Relaxed structures: Ta4Nb5

Films of Ta4Nb5 with (10-10) faces were cut to different thicknesses. Each has the bulk's composition, and bare surfaces. Indices refer to the conventional cell of the ordered crystal (P-3m1). On the cubic axes of the simpler crystal in which Nb and Ta aren't told apart, (10-10) is of the type {211}. The in-plane lattice was held at the bulk's, and all atoms relaxed.

The (10-10) surface of Ta4Nb5 (P-3m1), 4.0 Å film, relaxed in r2SCAN:
9
Lattice="4.6768 0 0 0 8.5594 0 0 0 15.6769" pbc="T T F"
Nb 0 1.97 6.522
Nb 0 4.616 6.614
Ta 0 7.488 6.83
Nb 2.338 0 7.838
Ta 2.338 5.701 7.819
Ta 2.338 2.859 7.858
Ta 0 1.071 8.847
Nb 0 3.943 9.063
Nb 0 6.59 9.155

The (10-10) surface of Ta4Nb5 (P-3m1), 4.0 Å film, relaxed in PBEsol:
9
Lattice="4.637 0 0 0 8.4941 0 0 0 15.6769" pbc="T T F"
Nb 0 1.962 6.554
Nb 0 4.612 6.623
Ta 0 7.45 6.806
Nb 2.319 0 7.838
Ta 2.319 5.654 7.821
Ta 2.319 2.84 7.856
Ta 0 1.044 8.871
Nb 0 3.882 9.054
Nb 0 6.532 9.123

The (10-10) surface of Ta4Nb5 (P-3m1), 8.0 Å film, relaxed in r2SCAN:
18
Lattice="4.6768 0 0 0 8.5594 0 0 0 19.6924" pbc="T T F"
Nb 0 1.833 6.61
Nb 0 4.48 6.639
Ta 0 7.397 6.785
Nb 2.338 0.017 7.755
Ta 2.338 2.834 7.839
Ta 2.338 5.723 7.833
Ta 0 0.932 9.131
Nb 0 3.781 9.173
Nb 0 6.639 9.211
Nb 2.338 1.92 10.481
Nb 2.338 4.778 10.519
Ta 2.338 7.628 10.561
Ta 0 2.836 11.859
Ta 0 5.726 11.853
Nb 0 8.543 11.938
Ta 2.338 1.162 12.907
Nb 2.338 4.079 13.053
Nb 2.338 6.727 13.083

The (10-10) surface of Ta4Nb5 (P-3m1), 8.0 Å film, relaxed in PBEsol:
18
Lattice="4.637 0 0 0 8.4941 0 0 0 19.6924" pbc="T T F"
Nb 0 1.744 6.657
Nb 0 4.472 6.686
Ta 0 7.342 6.767
Nb 2.319 0.005 7.786
Ta 2.319 2.804 7.847
Ta 2.319 5.663 7.831
Ta 0 0.916 9.173
Nb 0 3.751 9.183
Nb 0 6.582 9.205
Nb 2.319 1.912 10.488
Nb 2.319 4.743 10.51
Ta 2.319 7.578 10.519
Ta 0 5.69 11.845
Ta 0 2.831 11.861
Nb 0 8.489 11.907
Ta 2.319 1.152 12.926
Nb 2.319 4.022 13.007
Nb 2.319 6.75 13.035

The (10-10) surface of Ta4Nb5 (P-3m1), 12.0 Å film, relaxed in r2SCAN:
27
Lattice="4.6768 0 0 0 8.5594 0 0 0 23.7078" pbc="T T F"
Nb 0 1.766 6.593
Nb 0 4.434 6.636
Ta 0 7.356 6.771
Ta 2.338 2.783 7.846
Nb 2.338 8.531 7.754
Ta 2.338 5.666 7.853
Ta 0 0.887 9.116
Nb 0 3.723 9.165
Nb 0 6.579 9.2
Nb 2.338 1.829 10.504
Nb 2.338 4.672 10.543
Ta 2.338 7.561 10.526
Ta 0 2.825 11.827
Nb 0 0 11.854
Ta 0 5.734 11.881
Ta 2.338 0.998 13.182
Nb 2.338 3.887 13.165
Nb 2.338 6.73 13.204
Nb 0 1.981 14.508
Nb 0 4.836 14.543
Ta 0 7.672 14.592
Ta 2.338 2.894 15.855
Ta 2.338 5.776 15.862
Nb 2.338 0.029 15.954
Ta 0 1.204 16.937
Nb 0 4.125 17.072
Nb 0 6.793 17.115

The (10-10) surface of Ta4Nb5 (P-3m1), 12.0 Å film, relaxed in PBEsol:
27
Lattice="4.637 0 0 0 8.4941 0 0 0 23.7078" pbc="T T F"
Nb 0 1.733 6.648
Nb 0 4.436 6.685
Ta 0 7.314 6.78
Nb 2.319 8.466 7.795
Ta 2.319 2.764 7.871
Ta 2.319 5.622 7.87
Ta 0 0.877 9.155
Nb 0 3.7 9.185
Nb 0 6.53 9.209
Nb 2.319 1.823 10.516
Nb 2.319 4.643 10.544
Ta 2.319 7.506 10.529
Ta 0 2.807 11.833
Nb 0 0 11.854
Ta 0 5.687 11.874
Ta 2.319 0.988 13.179
Nb 2.319 3.851 13.163
Nb 2.319 6.671 13.192
Nb 0 1.964 14.499
Nb 0 4.794 14.522
Ta 0 7.617 14.553
Ta 2.319 2.872 15.838
Ta 2.319 5.73 15.837
Nb 2.319 0.028 15.913
Ta 0 1.18 16.928
Nb 0 4.059 17.023
Nb 0 6.761 17.06

The (10-10) surface of Ta4Nb5 (P-3m1), 16.1 Å film, relaxed in r2SCAN:
36
Lattice="4.6768 0 0 0 8.5594 0 0 0 27.7232" pbc="T T F"
Nb 0 1.847 6.566
Nb 0 4.471 6.61
Ta 0 7.417 6.76
Nb 2.338 0.029 7.732
Ta 2.338 2.844 7.823
Ta 2.338 5.728 7.812
Ta 0 0.934 9.092
Nb 0 3.771 9.157
Nb 0 6.621 9.186
Nb 2.338 1.851 10.493
Nb 2.338 4.705 10.519
Ta 2.338 7.588 10.512
Nb 0 0.011 11.839
Ta 0 2.835 11.809
Ta 0 5.734 11.859
Ta 2.338 0.974 13.179
Nb 2.338 3.841 13.168
Nb 2.338 6.671 13.196
Nb 0 1.888 14.528
Ta 0 7.585 14.545
Nb 0 4.718 14.555
Ta 2.338 2.825 15.864
Ta 2.338 5.724 15.914
Nb 2.338 8.548 15.884
Ta 0 0.971 17.211
Nb 0 3.854 17.205
Nb 0 6.708 17.231
Nb 2.338 1.939 18.537
Nb 2.338 4.788 18.566
Ta 2.338 7.626 18.631
Ta 0 2.831 19.911
Ta 0 5.716 19.901
Nb 0 8.53 19.991
Ta 2.338 1.142 20.963
Nb 2.338 4.089 21.113
Nb 2.338 6.712 21.157

The (10-10) surface of Ta4Nb5 (P-3m1), 16.1 Å film, relaxed in PBEsol:
36
Lattice="4.637 0 0 0 8.4941 0 0 0 27.7232" pbc="T T F"
Nb 0 1.799 6.639
Nb 0 4.479 6.681
Ta 0 7.376 6.781
Nb 2.319 0.023 7.79
Ta 2.319 2.819 7.862
Ta 2.319 5.679 7.851
Ta 0 0.924 9.153
Nb 0 3.747 9.193
Nb 0 6.574 9.211
Nb 2.319 1.851 10.523
Nb 2.319 4.676 10.542
Ta 2.319 7.536 10.535
Ta 0 2.821 11.835
Nb 0 0.013 11.853
Ta 0 5.689 11.87
Ta 2.319 0.966 13.187
Nb 2.319 3.81 13.177
Nb 2.319 6.616 13.199
Nb 0 1.878 14.525
Nb 0 4.684 14.546
Ta 0 7.528 14.536
Ta 2.319 2.805 15.854
Ta 2.319 5.673 15.888
Nb 2.319 8.481 15.87
Ta 0 0.958 17.189
Nb 0 3.818 17.181
Nb 0 6.643 17.2
Nb 2.319 1.92 18.512
Nb 2.319 4.747 18.53
Ta 2.319 7.57 18.57
Ta 0 2.815 19.872
Ta 0 5.675 19.861
Nb 0 8.471 19.933
Ta 2.319 1.118 20.943
Nb 2.319 4.015 21.042
Nb 2.319 6.695 21.084
